Relaxed point defects in RuHfC6N6 (Fm-3m)

Each is one defect in a periodic cell, named by the atoms that it adds and removes. Nearby atoms may have rearranged, and its site needn't be the most stable one. Unless it was free, the lattice is the bulk crystal's, which may come from another functional.

Ru in place of one Hf atom (C24Hf3N24Ru5, charge -1, atomic moments summing to 0.9 μB), loosely relaxed in r2SCAN:
56
Lattice="0 10.647 0 -10.647 0 0 0 0 10.647" pbc="T T T"
Hf -5.323 -0.001 0
N -5.322 2.146 0.004
C -5.321 3.322 0.004
Hf -10.644 5.32 0
N -8.498 5.323 0
C -7.321 5.324 0.002
N 0 7.468 0.004
C 0.001 8.64 0.003
C -0.002 0.002 2.002
N -10.642 5.324 2.148
C -5.32 5.33 2.088
N -5.315 10.645 2.148
N -0.003 0.002 3.174
C -5.316 -0.001 3.324
C -10.643 5.325 3.324
N -5.316 5.335 3.26
Hf -10.644 -0.001 5.32
Ru -5.32 0.006 5.324
N -2.142 -0.001 5.319
C -5.318 2.093 5.326
N -0.001 2.144 5.329
N -5.314 3.265 5.332
C -0.001 3.321 5.328
Ru -10.64 5.323 5.325
C -8.551 5.329 5.326
N -7.379 5.333 5.332
Ru -5.316 5.324 5.321
N -3.258 5.314 5.311
C -2.086 5.318 5.315
C 0 7.325 5.313
N -5.334 7.386 5.313
N -10.646 8.501 5.313
C -5.33 8.558 5.318
N -8.499 10.644 5.324
C -7.323 10.644 5.325
C -3.319 10.646 5.319
C -0.004 5.322 7.321
C -5.329 10.644 7.321
N -5.331 5.314 7.382
N -10.64 0 7.469
N -0.004 5.322 8.497
N -5.33 10.645 8.498
C -10.64 0.001 8.641
C -5.326 5.319 8.554
C -8.644 0.004 10.645
N -7.472 0.004 10.645
C -10.642 2.001 10.639
N -10.641 3.173 10.639
Ru -5.32 5.322 10.643
C -3.32 5.325 10.645
N -2.144 5.324 10.646
C -5.321 7.324 10.643
N -5.321 8.5 10.643
N -3.172 10.645 10.645
C -2.001 10.646 10.645
Ru 0 10.641 10.645

C in place of one N atom (C25Hf4N23Ru4, charge -1), loosely relaxed in r2SCAN:
56
Lattice="0 10.647 0 -10.647 0 0 0 0 10.647" pbc="T T T"
N -5.29 2.161 0.009
C -5.297 3.328 0.008
Hf -10.634 5.319 -0.001
N -8.484 5.314 0.004
C -7.31 5.316 0.004
Ru -5.308 5.328 0
C -3.306 5.326 -0.001
N -2.133 5.325 -0.001
N -0.011 7.464 0.005
C -0.051 8.642 0.004
N -3.262 10.64 0.004
C -2.093 10.637 0.007
C -5.316 5.32 2.003
C -0.05 10.642 2.002
N -5.295 0 2.155
N -10.625 5.323 2.151
N -5.319 5.32 3.178
N -0.011 10.643 3.18
C -5.297 0 3.322
C -10.627 5.323 3.322
Hf -10.634 -0.001 5.324
Ru -5.308 0.001 5.32
C -3.306 0.002 5.316
N -2.133 0.002 5.315
C -5.307 2.003 5.318
N -10.635 2.149 5.329
N -5.31 3.178 5.319
C -10.637 3.321 5.329
Ru -10.642 5.323 5.324
C -8.636 5.325 5.322
N -7.464 5.326 5.322
Hf -5.314 5.325 5.324
N -3.166 5.319 5.327
C -1.994 5.318 5.326
C -10.63 7.324 5.318
N -5.316 7.47 5.33
N -10.628 8.495 5.317
C -5.313 8.645 5.329
N -8.484 10.642 5.331
C -7.31 10.642 5.33
C -10.639 5.32 7.325
C -5.294 10.645 7.32
N -5.307 5.323 7.47
N -0.01 10.646 7.463
N -10.638 5.319 8.496
N -5.283 10.644 8.487
C -5.305 5.323 8.644
C -0.051 10.645 8.641
C -8.759 0.006 10.63
C -7.523 0.013 10.615
C -0.049 2.002 10.641
N -0.008 3.18 10.642
C -5.296 7.326 10.644
N -5.292 8.492 10.645
Hf -5.451 10.641 10.644
Ru -0.101 10.646 10.645
